Relaxed point defects in ZrTiS6 (Pm)

Each is one defect in a periodic cell, named by the atoms that it adds and removes. Nearby atoms may have rearranged, and its site needn't be the most stable one. Unless it was free, the lattice is the bulk crystal's, which may come from another functional.

Zr in place of one S atom (S35Ti6Zr7, charge -1, atomic moments summing to 0.6 μB), loosely relaxed in r2SCAN+rVV10:
48
Lattice="3.9913 0 8.822 10.1585 0 -0.0653 0 10.5704 0" pbc="T T T"
Zr 5.075 3.462 0.012
Zr 5.069 7.108 0.02
Zr 7.694 10.549 0.005
Zr 0.052 3.461 0.057
Zr 0.043 7.121 0.062
Zr 4.735 10.567 0.3
Zr 0.445 0.007 0.359
S 6.288 1.641 1.391
S 9.07 1.644 1.425
S 6.27 8.918 1.413
S 9.064 8.93 1.442
S 1.518 1.911 1.615
S 3.673 1.9 1.584
S 1.096 5.289 1.578
S 4.065 5.281 1.577
S 6.113 5.28 1.563
S 9.207 5.286 1.568
S 1.508 8.665 1.612
S 3.66 8.668 1.582
S 7.514 0.001 4.533
S 10.565 0.015 4.594
S 5.49 3.515 4.627
S 7.514 3.497 4.588
S 2.444 3.563 4.622
S 10.572 3.577 4.59
S 2.451 6.993 4.631
S 7.522 7.049 4.581
S 10.578 7.01 4.573
S 5.499 7.093 4.625
S 2.436 10.561 4.612
S 5.493 10.568 4.61
Ti 11.592 8.756 5.944
Ti 11.599 1.817 5.952
Ti 6.53 1.738 6.052
Ti 6.523 5.289 6.065
Ti 11.605 5.287 6.081
Ti 6.564 8.836 6.056
S 9.073 5.286 6.95
S 9.205 1.644 6.999
S 3.982 5.289 6.993
S 9.2 8.918 6.995
S 3.843 1.631 7.056
S 3.806 8.955 7.073
S 6.556 0.002 7.743
S 6.541 3.513 7.794
S 11.623 3.49 7.833
S 6.536 7.06 7.795
S 11.612 7.089 7.838

Ti in place of one S atom (S35Ti7Zr6, charge +2), loosely relaxed in r2SCAN+rVV10:
48
Lattice="3.9913 0 8.822 10.1585 0 -0.0653 0 10.5704 0" pbc="T T T"
Zr 0.036 3.542 0.01
Zr 5.127 7.045 -0.023
Zr 0.034 10.549 0.01
Zr 5.085 10.535 -0.031
S 9.154 1.763 1.499
S 9.184 5.29 1.544
S 9.181 8.803 1.543
S 1.075 1.758 1.568
S 6.159 5.229 1.563
S 1.083 5.287 1.578
S 4.106 5.286 1.596
S 1.079 8.804 1.58
S 4.097 8.801 1.596
S 6.15 8.85 1.577
S 4.698 1.76 1.752
Ti 4.067 1.758 4.341
S 2.509 3.603 4.497
S 5.566 3.621 4.511
S 2.517 10.488 4.518
S 5.563 10.468 4.53
S 7.623 0.039 4.63
S 10.61 0.045 4.609
S 10.611 3.449 4.617
S 7.621 3.467 4.639
S 7.558 7.034 4.582
S 10.616 7.031 4.596
S 2.476 7.053 4.635
S 5.54 7.05 4.642
Ti 11.624 1.749 6.072
Ti 6.612 1.755 6.103
Ti 6.574 5.316 6.084
Ti 11.647 5.309 6.052
Ti 6.575 8.774 6.089
Ti 11.642 8.772 6.055
S 4.024 1.76 6.844
S 4.017 5.273 6.922
S 9.094 5.294 6.9
S 4.016 8.812 6.924
S 9.097 8.795 6.903
S 9.11 1.753 6.965
S 11.637 0.007 7.836
S 11.637 3.507 7.832
S 11.639 7.041 7.826
S 6.56 3.523 7.853
S 6.576 7.044 7.863
S 6.559 10.564 7.857
Zr 9.077 3.553 8.784
Zr 4.03 7.045 8.811

Ti in place of one S atom (S35Ti7Zr6, charge +4), loosely relaxed in r2SCAN+rVV10:
48
Lattice="3.9913 0 8.822 10.1585 0 -0.0653 0 10.5704 0" pbc="T T T"
Zr 5.104 3.557 0.037
Zr 0.063 7.037 0.046
Zr 5.098 7.002 0.026
Zr 0.095 0.006 0.053
Zr 0.059 3.54 0.058
Zr 5.144 10.567 0.09
S 6.224 1.788 1.531
S 6.215 8.762 1.531
S 1.174 1.768 1.564
S 9.279 1.759 1.634
S 4.061 5.284 1.609
S 6.124 5.28 1.624
S 9.183 5.292 1.572
S 1.168 8.807 1.563
S 4.148 8.799 1.638
S 9.272 8.81 1.612
S 4.158 1.764 1.658
S 1.082 5.29 1.65
S 7.501 10.476 4.052
S 2.561 3.51 4.635
S 7.557 3.529 4.612
S 10.706 3.507 4.648
S 5.539 3.566 4.613
S 5.561 7.042 4.584
S 7.579 6.99 4.62
S 10.718 7.058 4.637
S 11.4 10.564 4.581
S 5.585 0.032 4.744
S 2.575 7.044 4.654
Ti 9.343 0.003 5.446
Ti 11.707 5.28 6.041
Ti 6.504 1.903 6.123
Ti 6.553 5.29 6.086
Ti 6.521 8.696 6.084
Ti 11.855 1.958 6.219
Ti 11.858 8.604 6.219
S 9.112 1.757 6.818
S 9.128 8.811 6.819
S 4.046 1.745 6.913
S 9.111 5.277 6.925
S 4.051 8.832 6.909
S 4.037 5.283 6.962
S 6.642 10.568 7.817
S 6.569 3.537 7.889
S 11.639 3.579 7.913
S 6.57 7.047 7.871
S 11.637 6.981 7.906
S 11.684 10.569 7.854

Ti in place of one S atom (S35Ti7Zr6, charge +6), loosely relaxed in r2SCAN+rVV10:
48
Lattice="3.9913 0 8.822 10.1585 0 -0.0653 0 10.5704 0" pbc="T T T"
Zr 5.19 7.01 -0.034
S 6.276 1.689 1.306
S 9.021 8.911 1.439
S 6.207 5.227 1.515
S 1.039 5.259 1.493
S 9.142 5.297 1.497
S 1.044 1.732 1.572
S 9.153 1.798 1.639
S 4.15 5.287 1.555
S 0.916 8.838 1.631
S 4.133 8.83 1.647
S 4.257 1.796 1.668
S 6.188 8.834 1.66
Ti 7.597 0.101 2.579
S 5.694 0.45 4.126
S 10.56 3.596 4.441
S 10.578 6.985 4.438
S 2.433 3.549 4.456
S 7.522 3.473 4.539
S 2.452 6.963 4.464
S 10.554 0 4.558
S 5.511 3.676 4.606
S 2.429 10.533 4.608
S 7.524 6.981 4.715
S 5.509 7.14 4.667
S 7.453 10.288 4.906
Ti 11.581 1.908 5.814
Ti 11.621 8.634 5.824
Ti 11.62 5.273 5.94
Ti 6.542 1.913 6.066
Ti 6.53 5.252 6.086
Ti 6.455 8.504 6.359
S 3.867 1.717 6.849
S 9.125 1.743 6.848
S 3.999 5.28 6.871
S 9.078 5.319 6.854
S 3.945 8.829 6.862
S 9.251 8.829 6.918
S 11.614 3.492 7.704
S 11.646 7.054 7.723
S 6.505 0.003 7.85
S 6.538 3.504 7.861
S 6.57 6.94 8.009
Zr 4.099 0.034 8.718
Zr 3.959 3.551 8.731
Zr 9.115 3.575 8.689
Zr 8.914 10.548 8.709
Zr 3.967 7.019 8.766

Ti in place of one S atom (S35Ti7Zr6, charge -2), loosely relaxed in r2SCAN+rVV10:
48
Lattice="3.9913 0 8.822 10.1585 0 -0.0653 0 10.5704 0" pbc="T T T"
Zr 10.213 3.44 0.078
Zr 5.1 3.473 0.119
Zr 5.092 7.096 0.126
Zr 10.203 7.152 0.068
Zr 5.129 10.566 0.135
S 8.854 1.653 1.441
S 1.373 1.618 1.481
S 1.365 8.95 1.478
S 8.858 8.926 1.451
S 3.956 1.728 1.606
S 6.285 1.746 1.602
S 3.939 8.842 1.603
S 6.283 8.816 1.607
S 1.122 5.298 1.655
S 4.089 5.279 1.719
S 6.14 5.279 1.668
S 9.233 5.3 1.657
Ti 10.168 0.014 2.638
S 5.704 0.001 4.57
S 7.585 3.559 4.633
S 7.584 6.991 4.625
S 7.745 10.569 4.631
S 11.367 0.001 4.676
S 2.429 3.494 4.707
S 5.565 3.54 4.695
S 10.57 3.561 4.659
S 2.429 7.037 4.699
S 5.564 7.04 4.698
S 10.57 7.028 4.687
Ti 6.639 1.776 6.093
Ti 11.618 5.275 6.148
Ti 6.649 8.788 6.091
Ti 11.574 1.94 6.221
Ti 6.57 5.282 6.179
Ti 11.597 8.613 6.24
S 3.985 1.819 6.887
S 3.981 8.751 6.876
S 9.121 1.758 6.985
S 9.084 5.278 7.048
S 9.117 8.797 6.987
S 4.017 5.28 7.084
S 6.598 0.002 7.788
S 11.616 10.566 7.806
S 6.566 3.503 7.911
S 6.564 7.077 7.909
S 11.646 3.587 7.97
S 11.628 6.984 7.975
Zr 4.006 10.567 8.681

Ti in place of one S atom (S35Ti7Zr6, charge +3, atomic moments summing to 0.8 μB), loosely relaxed in r2SCAN+rVV10:
48
Lattice="3.9913 0 8.822 10.1585 0 -0.0653 0 10.5704 0" pbc="T T T"
Zr 0.058 3.533 0.05
Zr 5.109 3.557 0.013
Zr 0.065 7.045 0.042
Zr 5.101 6.997 0.012
Zr 5.162 10.566 0.036
Zr 0.095 0.01 0.058
S 6.221 1.783 1.52
S 6.219 8.768 1.508
S 1.174 1.776 1.576
S 4.161 1.754 1.628
S 9.279 1.761 1.642
S 1.098 5.291 1.638
S 4.073 5.276 1.617
S 6.134 5.28 1.61
S 9.198 5.291 1.58
S 1.175 8.806 1.569
S 4.159 8.805 1.624
S 9.279 8.811 1.625
S 7.407 10.472 4.128
S 11.478 0 4.616
S 7.566 3.519 4.609
S 5.548 3.565 4.615
S 7.578 6.986 4.615
S 5.56 7.05 4.583
S 10.718 7.067 4.649
S 5.445 0.043 4.736
S 2.562 3.506 4.653
S 10.707 3.506 4.655
S 2.574 7.053 4.669
Ti 9.317 10.562 5.401
Ti 6.527 8.746 6.048
Ti 6.531 1.853 6.091
Ti 6.563 5.29 6.09
Ti 11.707 5.277 6.061
Ti 11.843 1.92 6.217
Ti 11.846 8.633 6.228
S 9.113 1.764 6.843
S 9.13 8.796 6.846
S 4.047 1.747 6.926
S 9.116 5.281 6.908
S 4.052 8.831 6.923
S 4.044 5.285 6.968
S 6.627 10.568 7.819
S 11.708 -0.001 7.889
S 6.571 3.523 7.875
S 11.643 3.576 7.913
S 11.641 6.986 7.912
S 6.572 7.062 7.856

Ti in place of one S atom (S35Ti7Zr6, charge +1, atomic moments summing to 0.8 μB), loosely relaxed in r2SCAN+rVV10:
48
Lattice="3.9913 0 8.822 10.1585 0 -0.0653 0 10.5704 0" pbc="T T T"
Zr 5.129 7.046 -0.014
S 9.17 1.762 1.502
S 9.188 5.284 1.529
S 9.19 8.802 1.531
S 1.089 1.756 1.556
S 6.162 5.231 1.577
S 1.085 5.28 1.569
S 4.109 5.284 1.609
S 1.087 8.806 1.564
S 4.105 8.804 1.607
S 6.157 8.859 1.58
S 4.704 1.756 1.736
Ti 4.065 1.772 4.256
S 7.657 0.026 4.628
S 10.554 0.026 4.606
S 7.688 3.481 4.625
S 10.525 3.476 4.62
S 2.513 3.564 4.581
S 5.543 3.581 4.604
S 2.464 7.041 4.634
S 5.547 7.037 4.639
S 7.563 7.046 4.579
S 10.606 7.043 4.595
S 2.516 10.523 4.583
S 5.549 10.493 4.579
Ti 11.588 1.758 6.033
Ti 11.626 5.28 6.043
Ti 6.634 1.775 6.068
Ti 6.589 5.291 6.073
Ti 6.576 8.791 6.086
Ti 11.632 8.789 6.053
S 4.022 1.757 6.843
S 4.018 5.273 6.917
S 9.094 5.302 6.911
S 4.015 8.809 6.92
S 9.098 8.784 6.912
S 9.112 1.756 6.971
S 11.628 0.015 7.837
S 11.629 3.504 7.839
S 11.64 7.039 7.821
S 6.576 3.523 7.859
S 6.578 7.041 7.855
S 6.567 10.568 7.853
Zr 4.032 3.532 8.81
Zr 9.085 3.559 8.78
Zr 4.033 7.042 8.802
Zr 9.08 10.532 8.78
Zr 4.029 10.557 8.812

Ti in place of one S atom (S35Ti7Zr6, charge +5, atomic moments summing to 0.8 μB), loosely relaxed in r2SCAN+rVV10:
48
Lattice="3.9913 0 8.822 10.1585 0 -0.0653 0 10.5704 0" pbc="T T T"
S 6.249 1.725 1.293
S 6.191 5.244 1.507
S 1.044 5.265 1.513
S 4.133 5.279 1.548
S 9.145 5.301 1.518
S 9.067 8.907 1.488
S 1.034 1.738 1.59
S 4.214 1.773 1.633
S 9.128 1.795 1.605
S 0.984 8.83 1.615
S 4.083 8.815 1.606
S 6.155 8.845 1.606
Ti 7.566 0.045 2.507
S 5.693 0.458 4.216
S 10.606 0.012 4.542
S 2.446 3.544 4.479
S 7.527 3.486 4.532
S 10.574 3.598 4.464
S 2.455 6.968 4.482
S 10.582 6.994 4.457
S 5.513 3.661 4.596
S 5.496 7.137 4.642
S 2.48 10.533 4.65
S 7.51 6.966 4.694
S 7.495 10.252 4.868
Ti 11.604 1.898 5.84
Ti 11.627 8.649 5.84
Ti 6.573 1.884 6.044
Ti 11.622 5.279 5.962
Ti 6.516 5.245 6.082
Ti 6.44 8.532 6.311
S 9.134 1.741 6.835
S 3.862 1.719 6.882
S 3.992 5.285 6.886
S 9.075 5.316 6.854
S 3.937 8.827 6.883
S 9.252 8.828 6.902
S 11.612 3.502 7.72
S 11.641 7.066 7.745
S 6.503 0.008 7.827
S 6.53 3.504 7.85
S 6.564 6.959 7.974
Zr 4.104 0.031 8.748
Zr 9.1 3.564 8.695
Zr 14.13 7.03 8.725
Zr 8.915 10.551 8.703
Zr 3.961 3.55 8.755
Zr 9.158 7.019 8.784

S in place of one Zr atom (S37Ti6Zr5, charge +2), loosely relaxed in r2SCAN+rVV10:
48
Lattice="3.9913 0 8.822 10.1585 0 -0.0653 0 10.5704 0" pbc="T T T"
Zr 5.096 3.512 0.016
Zr 10.169 3.528 -0.028
Zr 5.102 7.049 0.02
Zr 0.026 7.058 0.043
Zr 5.068 0.009 0.052
S 6.153 1.751 1.602
S 4.092 5.284 1.632
S 6.15 5.28 1.593
S 6.153 8.823 1.594
S 4.093 1.763 1.663
S 9.232 1.959 1.748
S 1.049 5.286 1.732
S 9.192 5.29 1.703
S 9.242 8.667 1.704
S 4.093 8.811 1.654
S 1.061 2.021 1.76
S 1.076 8.563 1.767
S 5.543 0.007 4.604
S 10.552 0.004 4.614
S 7.509 3.507 4.631
S 7.522 7.039 4.636
S 2.404 10.562 4.563
S 7.557 10.561 4.609
S 2.441 3.543 4.67
S 5.492 3.529 4.674
S 10.58 3.564 4.676
S 2.449 7.021 4.678
S 10.588 7.016 4.655
S 5.504 7.061 4.666
Ti 11.584 1.773 6.024
Ti 11.581 8.79 6.026
Ti 6.566 1.738 6.098
Ti 6.539 5.286 6.134
Ti 11.616 5.285 6.137
Ti 6.571 8.835 6.098
S 3.982 1.668 6.875
S 3.985 8.905 6.873
S 9.096 1.721 6.954
S 3.996 5.291 6.981
S 9.075 5.284 6.955
S 9.095 8.845 6.965
S 11.719 0.001 7.764
S 6.479 0.001 7.854
S 6.529 3.502 7.89
S 11.634 3.491 7.87
S 6.538 7.07 7.891
S 11.639 7.084 7.873
S 3.876 10.566 8.128

S in place of one Zr atom (S37Ti6Zr5, charge +4), loosely relaxed in r2SCAN+rVV10:
48
Lattice="3.9913 0 8.822 10.1585 0 -0.0653 0 10.5704 0" pbc="T T T"
Zr 5.137 0.023 0.028
Zr 5.1 3.527 0.05
Zr 10.188 3.58 0.027
Zr 5.079 7.06 0.018
S 9.274 1.714 1.458
S 4.082 1.75 1.626
S 6.144 1.773 1.621
S 4.068 5.294 1.611
S 6.123 5.313 1.612
S 4.102 8.848 1.633
S 6.156 8.82 1.581
S 9.23 5.425 1.698
S 1.075 5.494 1.792
S 9.366 8.509 1.807
S 1.142 8.248 1.868
S 11.11 2.099 2.157
S 10.6 3.08 4.016
S 5.547 0.025 4.534
S 7.56 0.04 4.559
S 2.358 0.082 4.584
S 5.469 3.556 4.642
S 7.49 3.551 4.607
S 5.498 7.03 4.607
S 7.516 7.025 4.581
S 10.513 10.407 4.627
S 2.217 3.647 4.838
S 10.582 6.926 4.779
S 2.434 7.096 4.778
Ti 6.536 1.781 6.042
Ti 6.564 8.829 5.995
Ti 11.508 1.683 6.072
Ti 6.522 5.298 6.105
Ti 11.575 8.869 6.091
Ti 11.583 5.527 6.425
S 4.025 8.931 6.794
S 4.012 1.718 6.882
S 9.086 1.776 6.936
S 9.113 5.256 6.929
S 3.96 5.223 6.972
S 9.053 8.854 6.962
S 11.738 0.005 7.843
S 6.549 7.067 7.835
S 6.464 10.562 7.774
S 6.506 3.49 7.919
S 11.641 3.501 7.922
S 11.652 7.226 8.01
S 4.128 0.006 8.097
Zr 4.057 7.09 8.729

S in place of one Zr atom (S37Ti6Zr5, charge -2), loosely relaxed in r2SCAN+rVV10:
48
Lattice="3.9913 0 8.822 10.1585 0 -0.0653 0 10.5704 0" pbc="T T T"
Zr 10.162 3.423 0.049
Zr 5.125 3.493 0.044
Zr 5.14 7.035 0.035
Zr 0.072 7.092 0.009
Zr 5.125 10.556 -0.004
S 9.203 9.063 1.363
S 0.982 1.507 1.493
S 6.23 1.716 1.58
S 1.073 5.22 1.595
S 6.205 5.246 1.607
S 9.203 5.456 1.6
S 4.083 8.82 1.601
S 6.15 8.789 1.649
S 4.144 1.732 1.659
S 4.149 5.288 1.684
S 0.991 8.604 1.766
S 9.375 2.223 2.129
S 7.615 0.025 4.57
S 2.396 3.451 4.589
S 2.351 6.912 4.582
S 10.452 6.92 4.61
S 2.434 10.484 4.583
S 10.578 10.555 4.568
S 5.601 0.095 4.709
S 7.518 3.535 4.68
S 5.503 3.621 4.724
S 10.549 3.575 4.737
S 7.609 6.943 4.688
S 5.209 7.386 5.116
Ti 11.575 8.678 5.923
Ti 11.639 1.738 6.034
Ti 11.623 5.249 6.13
Ti 6.515 5.396 6.141
Ti 6.716 8.855 6.105
Ti 6.608 1.747 6.187
S 4.041 8.517 6.6
S 3.94 1.765 6.922
S 9.162 8.781 6.938
S 9.14 1.752 6.953
S 3.995 5.211 7.036
S 9.096 5.259 7.011
S 11.634 10.43 7.693
S 11.647 7.048 7.841
S 11.641 3.449 7.89
S 6.565 3.51 7.925
S 6.646 10.569 7.871
S 6.607 7.089 7.955
S 13.574 0.179 8.568

S in place of one Zr atom (S37Ti6Zr5, charge -4), loosely relaxed in r2SCAN+rVV10:
48
Lattice="3.9913 0 8.822 10.1585 0 -0.0653 0 10.5704 0" pbc="T T T"
Zr 0.027 3.447 0.045
Zr 5.102 3.491 -0.013
Zr 5.106 7.067 0.034
Zr 0.025 7.287 0.034
Zr 5.109 10.506 -0.032
S 10.132 9.781 0.585
S 6.179 1.705 1.534
S 1.064 5.415 1.521
S 9.187 5.412 1.475
S 3.961 8.796 1.523
S 6.26 8.783 1.544
S 4.1 1.708 1.584
S 6.154 5.244 1.595
S 4.095 5.255 1.635
S 1.487 8.796 1.65
S 8.743 8.745 1.671
S 1.088 1.99 1.783
S 9.201 2.04 1.833
S 7.566 0.041 4.546
S 10.546 0.027 4.573
S 7.596 6.928 4.56
S 10.501 6.928 4.578
S 2.407 0.034 4.658
S 5.545 0.038 4.659
S 7.524 3.501 4.672
S 10.606 3.527 4.663
S 2.463 3.566 4.725
S 5.504 3.585 4.684
S 2.415 7.154 4.745
S 5.504 7.195 4.793
Ti 11.511 8.823 6.028
Ti 11.64 1.74 6.125
Ti 6.532 5.328 6.132
Ti 11.617 5.317 6.107
Ti 6.656 8.835 6.06
Ti 6.511 1.736 6.156
S 4.001 8.538 6.553
S 9.078 1.757 6.939
S 9.085 8.764 6.896
S 3.999 1.703 7.027
S 4.004 5.317 7.043
S 9.073 5.27 6.976
S 11.595 7.08 7.832
S 6.594 10.545 7.822
S 11.586 10.543 7.797
S 6.554 3.525 7.898
S 11.619 3.52 7.875
S 6.59 7.081 7.857

S in place of one Zr atom (S37Ti6Zr5, charge +3, atomic moments summing to 0.6 μB), loosely relaxed in r2SCAN+rVV10:
48
Lattice="3.9913 0 8.822 10.1585 0 -0.0653 0 10.5704 0" pbc="T T T"
Zr 5.109 0.012 0.03
Zr 5.104 3.536 0.034
Zr 5.094 7.046 0.017
Zr 10.183 3.536 0.055
Zr 0.075 7.082 0.11
S 9.174 1.696 1.453
S 4.044 1.765 1.596
S 6.105 1.762 1.634
S 1.123 5.317 1.639
S 4.111 5.299 1.65
S 6.167 5.297 1.584
S 4.089 8.832 1.624
S 6.142 8.815 1.587
S 9.227 5.314 1.66
S 9.275 8.775 1.72
S 1.095 8.72 1.787
S 11.037 1.934 2.141
S 10.611 3.019 3.988
S 5.542 0.002 4.555
S 7.554 0.038 4.576
S 2.375 0.057 4.577
S 7.495 3.564 4.625
S 5.507 7.032 4.639
S 7.525 7.046 4.613
S 10.534 10.383 4.647
S 5.473 3.559 4.657
S 10.612 6.911 4.746
S 2.46 7.101 4.745
S 2.222 3.63 4.789
Ti 11.528 1.684 6.042
Ti 6.566 8.828 6.041
Ti 6.536 1.778 6.05
Ti 6.519 5.304 6.137
Ti 11.612 8.844 6.094
Ti 11.626 5.527 6.413
S 4.007 1.701 6.864
S 9.103 1.761 6.937
S 9.127 5.264 6.921
S 4.031 8.889 6.862
S 3.975 5.265 7.027
S 9.082 8.848 6.969
S 6.468 0.01 7.789
S 11.754 0.003 7.826
S 6.526 3.487 7.908
S 11.634 3.492 7.887
S 6.55 7.078 7.88
S 11.672 7.207 8.021
S 4.063 0.009 8.106

S in place of one Zr atom (S37Ti6Zr5, charge +1, atomic moments summing to 0.7 μB), loosely relaxed in r2SCAN+rVV10:
48
Lattice="3.9913 0 8.822 10.1585 0 -0.0653 0 10.5704 0" pbc="T T T"
Zr 5.04 0.007 0.043
Zr 0.035 3.476 0.029
Zr 5.115 3.53 0.012
Zr 5.108 7.05 0.026
Zr 0.058 7.004 0.101
S 9.177 8.948 1.332
S 4.081 1.788 1.643
S 6.135 1.758 1.605
S 9.219 1.77 1.615
S 1.124 5.205 1.624
S 6.192 5.288 1.571
S 4.032 8.805 1.611
S 6.095 8.824 1.643
S 1.036 1.849 1.748
S 4.138 5.29 1.663
S 9.234 5.259 1.665
S 0.976 8.674 1.77
S 10.579 0.018 4.625
S 2.46 3.562 4.627
S 10.595 3.578 4.636
S 2.44 7.024 4.637
S 10.579 7.02 4.643
S 2.431 10.534 4.582
S 7.573 10.568 4.618
S 5.558 0.006 4.671
S 5.525 3.537 4.679
S 7.542 3.506 4.658
S 5.493 7.102 4.741
S 7.508 7.067 4.658
Ti 11.655 1.813 5.998
Ti 11.579 8.766 6.023
Ti 6.571 1.73 6.136
Ti 6.546 5.289 6.142
Ti 11.629 5.29 6.119
Ti 6.605 8.882 6.182
S 3.964 1.726 6.899
S 9.152 1.738 6.963
S 4.006 5.292 6.992
S 9.087 5.291 6.958
S 9.124 8.827 6.968
S 3.942 8.875 6.974
S 11.664 0.044 7.753
S 6.56 0.031 7.897
S 6.557 3.505 7.898
S 11.646 3.515 7.861
S 6.555 7.068 7.916
S 11.642 7.065 7.875
S 13.727 10.414 8.287

S in place of one Zr atom (S37Ti6Zr5, charge -1, atomic moments summing to 0.7 μB), loosely relaxed in r2SCAN+rVV10:
48
Lattice="3.9913 0 8.822 10.1585 0 -0.0653 0 10.5704 0" pbc="T T T"
Zr 5.123 3.499 0.038
Zr 10.171 3.455 0.015
Zr 5.13 7.033 0.038
Zr 5.088 10.546 0.01
S 9.135 9.007 1.347
S 6.261 1.71 1.532
S 6.213 5.247 1.593
S 1.097 5.251 1.563
S 9.223 5.403 1.613
S 4.049 8.805 1.6
S 4.2 1.737 1.708
S 1.12 1.78 1.699
S 4.157 5.284 1.695
S 0.953 8.688 1.726
S 6.115 8.793 1.665
S 9.405 2.14 2.134
S 7.606 0 4.58
S 2.407 3.49 4.607
S 2.36 6.927 4.574
S 7.558 6.922 4.644
S 10.473 6.923 4.605
S 2.444 10.518 4.574
S 10.587 10.537 4.602
S 5.592 0.071 4.715
S 7.511 3.497 4.667
S 5.499 3.601 4.727
S 10.554 3.559 4.705
S 5.32 7.335 5.06
Ti 11.622 8.674 5.921
Ti 11.627 1.761 6.018
Ti 11.614 5.264 6.125
Ti 6.519 5.361 6.144
Ti 6.708 8.852 6.131
Ti 6.608 1.722 6.186
S 4.009 8.491 6.611
S 3.917 1.737 6.929
S 9.17 8.792 6.946
S 9.132 1.744 6.959
S 3.992 5.201 7.019
S 9.091 5.262 6.998
S 11.64 10.459 7.708
S 11.641 7.04 7.838
S 6.603 0.004 7.896
S 6.559 3.497 7.923
S 11.637 3.454 7.883
S 6.601 7.08 7.947
S 13.498 0.17 8.521
Zr 4.049 7.093 8.819

S in place of one Zr atom (S37Ti6Zr5, charge -3, atomic moments summing to 0.7 μB), loosely relaxed in r2SCAN+rVV10:
48
Lattice="3.9913 0 8.822 10.1585 0 -0.0653 0 10.5704 0" pbc="T T T"
Zr 5.1 3.506 -0.013
Zr 5.106 7.083 0.041
Zr 0.024 7.262 0.023
Zr 5.107 10.508 -0.024
S 10.107 9.727 0.589
S 9.202 5.336 1.503
S 1.067 5.355 1.53
S 3.967 8.808 1.538
S 4.106 1.726 1.603
S 6.165 1.728 1.552
S 4.099 5.269 1.637
S 6.155 5.258 1.592
S 1.489 8.777 1.649
S 6.248 8.79 1.568
S 8.738 8.698 1.7
S 1.066 2.045 1.799
S 9.253 2.037 1.809
S 7.569 0.035 4.552
S 10.547 0.031 4.576
S 7.598 6.939 4.556
S 10.499 6.94 4.577
S 2.41 0.029 4.663
S 5.548 0.037 4.659
S 7.524 3.494 4.651
S 10.592 3.531 4.691
S 2.451 3.566 4.714
S 5.506 3.587 4.684
S 2.412 7.158 4.744
S 5.508 7.201 4.794
Ti 11.514 8.823 6.033
Ti 6.523 1.73 6.146
Ti 11.634 1.732 6.127
Ti 6.545 5.339 6.118
Ti 11.606 5.333 6.101
Ti 6.653 8.838 6.068
S 4.002 8.534 6.561
S 9.079 1.759 6.946
S 9.085 8.774 6.897
S 4 1.689 7.017
S 4 5.331 7.01
S 9.075 5.285 6.976
S 11.599 7.079 7.838
S 11.587 10.543 7.81
S 6.588 10.557 7.837
S 6.559 3.533 7.878
S 11.619 3.526 7.865
S 6.587 7.078 7.859
Zr 4.019 3.473 8.754

S in place of one Ti atom (S37Ti5Zr6, charge +2), loosely relaxed in r2SCAN+rVV10:
48
Lattice="3.9913 0 8.822 10.1585 0 -0.0653 0 10.5704 0" pbc="T T T"
Zr 5.054 0.007 0.038
Zr 5.049 3.52 0.04
Zr 5.088 7.048 -0.005
Zr 0.063 3.533 0.067
Zr 0.062 10.567 0.073
S 1.113 1.764 1.637
S 6.113 1.763 1.623
S 9.219 1.765 1.642
S 1.056 5.322 1.603
S 4.076 5.302 1.636
S 6.132 5.281 1.596
S 9.157 5.291 1.556
S 1.095 8.767 1.563
S 6.167 8.812 1.57
S 9.196 8.796 1.579
S 4.06 1.764 1.675
S 4.113 8.801 1.658
S 2.403 3.925 4.511
S 10.584 3.94 4.483
S 2.416 7.044 4.541
S 10.589 7.052 4.529
S 2.426 10.123 4.485
S 10.61 10.163 4.493
S 5.511 0.015 4.64
S 5.509 3.509 4.644
S 7.531 3.513 4.601
S 7.524 7.04 4.619
S 7.533 10.567 4.601
S 5.504 7.049 4.657
Ti 6.56 1.758 6.049
Ti 6.531 5.283 6.097
Ti 11.604 5.323 6.098
Ti 6.535 8.806 6.098
Ti 11.618 8.759 6.102
S 11.642 1.763 6.717
S 3.977 5.26 6.947
S 9.082 5.278 6.942
S 9.085 8.819 6.944
S 3.874 1.757 7.001
S 9.159 1.764 6.959
S 3.979 8.828 6.954
S 6.538 0.051 7.84
S 6.54 3.475 7.84
S 6.544 7.046 7.869
S 11.616 7.044 7.882
S 11.619 0.064 7.963
S 11.621 3.457 7.965
Zr 4.008 7.042 8.804

S in place of one Ti atom (S37Ti5Zr6, charge +4), loosely relaxed in r2SCAN+rVV10:
48
Lattice="3.9913 0 8.822 10.1585 0 -0.0653 0 10.5704 0" pbc="T T T"
Zr 0.124 0.032 0.022
Zr 0.119 3.467 0.038
Zr 5.109 7.067 0
Zr 5.074 0.005 0.099
Zr 5.074 3.562 0.124
S 9.194 8.694 1.414
S 9.236 5.259 1.509
S 1.126 5.427 1.494
S 9.287 1.702 1.64
S 1.181 1.813 1.622
S 6.151 1.781 1.649
S 6.187 5.346 1.61
S 4.063 8.8 1.628
S 6.125 8.817 1.64
S 4.095 1.77 1.724
S 4.13 5.351 1.702
S 11.066 9.063 2.127
S 10.656 10.108 3.983
S 2.344 3.969 4.413
S 10.563 3.951 4.46
S 2.365 6.939 4.526
S 7.513 0.046 4.643
S 7.499 3.441 4.635
S 5.483 3.561 4.633
S 10.541 6.891 4.562
S 7.518 7.037 4.594
S 5.489 10.558 4.587
S 5.501 7.047 4.659
S 2.357 10.303 4.742
Ti 6.538 8.821 6.049
Ti 6.372 1.746 6.074
Ti 6.549 5.275 6.083
Ti 11.561 8.659 6.088
Ti 11.58 5.256 6.157
S 11.398 1.749 6.795
S 3.953 5.159 6.861
S 3.988 8.847 6.91
S 9.149 8.878 6.897
S 3.948 1.756 6.957
S 9.238 1.798 6.989
S 9.095 5.279 6.964
S 6.601 3.48 7.848
S 6.583 0.014 7.86
S 11.636 7.042 7.879
S 6.574 7.093 7.869
S 11.629 0.035 7.993
S 11.627 3.445 8.029
Zr 4.058 6.907 8.583
